Relaxed surfaces of MgLi6Te4 (P42/nmc)

Miller indices refer to the conventional cell with roughly a = 9.2 Å, c = 6.5 Å. A slab's termination, or an adsorbate's site, needn't be the most stable one. Unless it was free, the lattice is the bulk crystal's, which may come from another functional.

A (201) slab (36 Li, 6 Mg and 24 Te atoms), relaxed in r2SCAN+rVV10:
66
Lattice="9.17 0 0 0 16.0112 0 0 0 23.972" pbc="T T F"
Li 4.585 5.224 7.25
Li 2.186 1.428 7.419
Li 6.984 1.428 7.419
Li 0 13.524 7.552
Li 2.197 9.315 7.74
Li 6.973 9.315 7.74
Te 4.585 2.597 7.926
Mg 0 5.542 8.126
Te 0 10.895 8.13
Te 2.441 6.595 8.168
Te 6.729 6.595 8.168
Te 4.585 10.533 8.156
Te 2.218 14.876 8.287
Te 6.952 14.876 8.287
Te 0 2.825 8.367
Li 2.532 12.173 8.958
Li 6.638 12.173 8.958
Mg 4.585 0.031 9.121
Li 0 0.147 9.331
Li 4.585 8.037 9.25
Li 2.613 3.934 9.382
Li 6.557 3.934 9.382
Li 4.585 10.64 10.896
Mg 0 10.787 10.899
Li 2.233 6.807 10.986
Li 6.937 6.807 10.986
Li 2.137 14.696 11.125
Li 7.033 14.696 11.125
Li 0 2.855 11.203
Te 0 8.186 11.949
Te 2.328 11.997 11.867
Te 6.842 11.997 11.867
Te 4.585 15.973 11.894
Te 4.585 8.017 12.023
Te 0 0.23 12.078
Te 2.257 4.206 12.105
Te 6.913 4.206 12.105
Li 2.448 1.507 12.847
Li 6.722 1.507 12.847
Li 4.585 13.348 12.769
Li 2.352 9.396 12.986
Li 6.818 9.396 12.986
Mg 4.585 5.416 13.073
Li 0 5.563 13.076
Li 4.585 0.045 14.641
Li 1.972 12.269 14.59
Li 7.198 12.269 14.59
Li 0 8.166 14.722
Mg 0 0.161 14.851
Li 2.053 4.029 15.014
Li 7.117 4.029 15.014
Te 4.585 13.378 15.605
Te 2.367 1.327 15.685
Te 6.803 1.327 15.685
Te 4.585 5.308 15.842
Te 0 5.67 15.816
Te 2.144 9.608 15.804
Te 7.026 9.608 15.804
Mg 4.585 10.661 15.846
Te 0 13.606 16.046
Li 2.388 6.888 16.232
Li 6.782 6.888 16.232
Li 4.585 2.679 16.42
Li 2.399 14.775 16.553
Li 6.771 14.775 16.553
Li 0 10.979 16.722

A (101) slab (24 Li, 4 Mg and 16 Te atoms), relaxed in r2SCAN+rVV10:
44
Lattice="9.17 0 0 0 11.2763 0 0 0 24.8077" pbc="T T F"
Te 0 8.698 7.08
Li 0 0.126 7.224
Li 2.077 9.709 8.423
Li 7.093 9.709 8.423
Te 2.239 1.149 8.492
Te 6.931 1.149 8.492
Li 2.194 3.888 8.491
Li 6.976 3.888 8.491
Te 4.585 4.782 9.509
Mg 0 7.634 9.578
Mg 4.585 1.984 9.711
Li 0 2.026 9.856
Te 0 4.848 9.877
Li 4.585 7.43 9.855
Te 2.343 8.499 10.928
Te 6.827 8.499 10.928
Li 2.157 0.058 11.134
Li 7.013 0.058 11.134
Li 2.451 5.618 11.168
Li 6.719 5.618 11.168
Te 4.585 0.985 12.304
Li 4.585 9.502 12.281
Te 0 1.197 12.504
Li 0 3.956 12.527
Li 2.134 7.84 13.64
Li 7.036 7.84 13.64
Li 2.428 2.124 13.674
Li 6.742 2.124 13.674
Te 2.242 4.959 13.88
Te 6.928 4.959 13.88
Te 4.585 8.61 14.931
Li 4.585 0.156 14.952
Li 0 6.028 14.953
Mg 0 0.197 15.097
Mg 4.585 5.825 15.23
Te 0 8.677 15.298
Te 2.346 1.033 16.316
Te 6.824 1.033 16.316
Li 2.391 9.57 16.317
Li 6.779 9.57 16.317
Li 2.508 3.749 16.385
Li 6.662 3.749 16.385
Li 4.585 2.056 17.584
Te 4.585 4.76 17.728

A (110) slab (24 Li, 4 Mg and 16 Te atoms), relaxed in r2SCAN+rVV10:
44
Lattice="6.5626 0 0 0 12.9683 0 0 0 27.2883" pbc="T T F"
Li 0.573 3.728 7.654
Li 2.709 10.212 7.654
Te 1.597 1.588 8.821
Te 4.997 4.789 8.81
Te 1.685 8.072 8.821
Te 4.847 11.273 8.81
Li 3.359 6.458 10.221
Li 6.485 12.942 10.221
Li 3.277 3.23 10.256
Mg 0.029 6.459 10.254
Li 0.005 9.714 10.256
Mg 3.252 12.943 10.254
Li 6.512 3.112 10.433
Li 3.332 9.596 10.433
Te 1.631 4.841 12.022
Te 1.65 11.325 12.022
Te 4.837 1.556 12.058
Te 5.007 8.04 12.058
Li 3.242 3.212 13.645
Li 6.523 3.212 13.643
Li 3.319 6.43 13.582
Li 0.039 9.696 13.645
Li 3.321 9.696 13.643
Li 6.525 12.914 13.582
Li 0.038 6.43 13.706
Li 3.244 12.914 13.706
Te 1.555 1.556 15.231
Te 1.726 8.04 15.231
Te 4.912 4.841 15.266
Te 4.932 11.325 15.266
Li 3.231 3.112 16.856
Li 0.05 9.596 16.856
Li 6.558 3.23 17.033
Mg 3.31 6.459 17.034
Li 3.286 9.714 17.033
Mg 6.534 12.943 17.034
Li 0.078 6.458 17.067
Li 3.203 12.942 17.067
Te 4.878 1.588 18.467
Te 1.715 4.789 18.478
Te 4.966 8.072 18.467
Te 1.566 11.273 18.478
Li 3.854 3.728 19.634
Li 5.99 10.212 19.634

A (100) slab (24 Li, 4 Mg and 16 Te atoms), relaxed in r2SCAN+rVV10 with the first 22 atoms held:
44
Lattice="6.5626 0 0 0 9.17 0 0 0 30.5234" pbc="T T F"
Li 3.281 2.137 11.745
Li 3.281 7.033 11.745
Te 4.771 4.585 11.849
Te 5.073 0 11.952
Li 0 2.448 12.057
Li 0 6.722 12.057
Li 0.146 0 14.193
Li 3.427 0 14.193
Te 1.792 2.241 14.193
Mg 3.281 4.585 14.193
Te 1.792 6.929 14.193
Li 0 2.448 16.33
Li 0 6.722 16.33
Te 5.073 0 16.434
Te 4.771 4.585 16.537
Li 3.281 2.137 16.642
Li 3.281 7.033 16.642
Mg 0 0 18.778
Te 1.49 2.344 18.778
Li 3.136 4.585 18.778
Li 6.417 4.585 18.778
Te 1.49 6.826 18.778
Te 5.163 0 7.144
Li 6.41 2.445 7.317
Te 4.714 4.585 7.327
Li 6.41 6.725 7.317
Li 3.549 2.091 7.802
Li 3.549 7.079 7.802
Li 6.359 4.585 9.549
Mg 6.512 0 9.553
Te 1.486 2.341 9.596
Li 3.149 4.585 9.596
Te 1.486 6.829 9.596
Li 3.253 2.1 20.944
Li 3.253 7.07 20.944
Te 4.778 4.585 21.031
Te 5.078 0 21.143
Li 0.023 2.445 21.265
Li 0.023 6.725 21.265
Mg 2.849 4.585 22.975
Li 0.322 0 23.166
Li 3.336 0 23.261
Te 1.791 2.193 23.397
Te 1.791 6.977 23.397

A (100) slab (24 Li, 4 Mg and 16 Te atoms), relaxed in r2SCAN+rVV10:
44
Lattice="6.5626 0 0 0 9.17 0 0 0 32.557" pbc="T T F"
Te 4.599 4.585 6.937
Li 2.807 2.748 7.124
Li 2.807 6.422 7.124
Li 6.269 4.585 9.051
Li 3.286 4.585 9.347
Te 1.472 2.409 9.416
Te 1.472 6.761 9.416
Mg 0.424 0 9.821
Li 3.294 2.194 11.52
Li 3.294 6.976 11.52
Te 4.782 4.585 11.645
Te 5.054 0 11.731
Li 0.008 2.535 11.861
Li 0.008 6.635 11.861
Li 0.138 0 13.986
Li 3.429 0 13.999
Te 1.795 2.235 13.986
Mg 3.283 4.585 13.976
Te 1.795 6.935 13.986
Li 0 2.445 16.121
Li 0 6.725 16.121
Te 5.074 0 16.23
Te 4.77 4.585 16.327
Li 3.281 2.14 16.436
Li 3.281 7.03 16.436
Mg 6.56 0 18.581
Te 1.487 2.35 18.571
Li 3.143 4.585 18.571
Li 6.415 4.585 18.558
Te 1.487 6.82 18.571
Li 3.274 2.05 20.696
Li 3.274 7.12 20.696
Te 4.79 4.585 20.826
Te 5.062 0 20.912
Li 6.55 2.391 21.037
Li 6.55 6.779 21.037
Mg 2.858 4.585 22.736
Te 1.809 2.176 23.141
Te 1.809 6.994 23.141
Li 6.558 0 23.21
Li 3.575 0 23.506
Li 0.474 1.837 25.433
Li 0.474 7.333 25.433
Te 5.244 0 25.62

A (201) slab (60 Li, 10 Mg and 40 Te atoms), relaxed in r2SCAN+rVV10 with the first 44 atoms held:
110
Lattice="9.17 0 0 0 16.0112 0 0 0 31.4891" pbc="T T F"
Te 0 0.249 12.03
Te 2.241 4.222 12.072
Te 6.929 4.222 12.072
Te 0 8.196 12.115
Li 2.448 1.53 12.798
Li 6.722 1.53 12.798
Li 4.585 13.33 12.842
Mg 4.585 5.444 12.926
Li 0 5.563 13.009
Li 2.448 9.357 13.053
Li 6.722 9.357 13.053
Li 4.585 0.008 14.721
Li 2.137 12.226 14.677
Li 7.033 12.226 14.677
Mg 0 0.128 14.805
Li 2.137 4.041 14.933
Li 7.033 4.041 14.933
Li 0 8.253 14.888
Te 4.585 13.387 15.616
Te 2.344 1.349 15.658
Te 6.826 1.349 15.658
Te 4.585 5.322 15.7
Te 0 5.629 15.789
Te 2.241 9.602 15.831
Te 6.929 9.602 15.831
Te 0 13.575 15.873
Li 4.585 2.698 16.601
Li 2.448 6.91 16.556
Li 6.722 6.91 16.556
Mg 4.585 10.823 16.684
Li 0 10.943 16.768
Li 2.448 14.737 16.812
Li 6.722 14.737 16.812
Li 2.137 1.594 18.436
Li 7.033 1.594 18.436
Li 4.585 5.388 18.48
Mg 0 5.507 18.563
Li 0 13.633 18.647
Li 2.137 9.421 18.691
Li 7.033 9.421 18.691
Te 4.585 2.755 19.374
Te 2.344 6.729 19.417
Te 6.826 6.729 19.417
Te 4.585 10.702 19.459
Li 4.585 5.208 7.247
Li 2.203 1.393 7.413
Li 6.967 1.393 7.413
Li 0 13.485 7.589
Li 2.198 9.329 7.716
Li 6.972 9.329 7.716
Te 4.585 2.585 7.954
Mg 0 5.516 8.007
Te 2.426 6.593 8.127
Te 6.744 6.593 8.127
Te 4.585 10.548 8.121
Te 0 10.862 8.209
Te 0 2.809 8.311
Te 2.228 14.851 8.299
Te 6.942 14.851 8.299
Li 2.526 12.148 9.007
Li 6.644 12.148 9.007
Mg 4.585 0.009 9.162
Li 4.585 8.043 9.168
Li 0 0.119 9.303
Li 2.589 3.945 9.341
Li 6.581 3.945 9.341
Li 2.177 6.86 10.945
Li 6.993 6.86 10.945
Li 4.585 10.653 10.874
Mg 0 10.78 10.989
Li 0 2.85 11.139
Li 2.138 14.662 11.15
Li 7.032 14.662 11.15
Te 4.585 8.006 11.909
Te 2.343 11.973 11.901
Te 6.827 11.973 11.901
Te 4.585 15.967 11.937
Te 0 2.945 19.58
Te 0 10.995 19.552
Te 2.242 14.989 19.588
Te 6.928 14.989 19.588
Li 4.585 8.101 20.35
Li 2.447 12.301 20.339
Li 6.723 12.301 20.339
Mg 4.585 0.171 20.5
Li 2.408 4.091 20.544
Li 6.762 4.091 20.544
Li 0 0.298 20.615
Li 1.996 7.006 22.148
Li 7.174 7.006 22.148
Li 4.585 10.832 22.186
Li 0 2.908 22.321
Mg 0 10.942 22.327
Li 2.059 14.814 22.482
Li 7.111 14.814 22.482
Te 4.585 8.142 23.178
Te 2.357 12.111 23.19
Te 6.813 12.111 23.19
Te 4.585 0.089 23.28
Te 0 0.403 23.368
Te 2.159 4.358 23.362
Te 7.011 4.358 23.362
Mg 4.585 5.435 23.482
Te 0 8.366 23.535
Li 2.387 1.622 23.773
Li 6.783 1.622 23.773
Li 4.585 13.477 23.9
Li 2.382 9.558 24.076
Li 6.788 9.558 24.076
Li 0 5.743 24.243
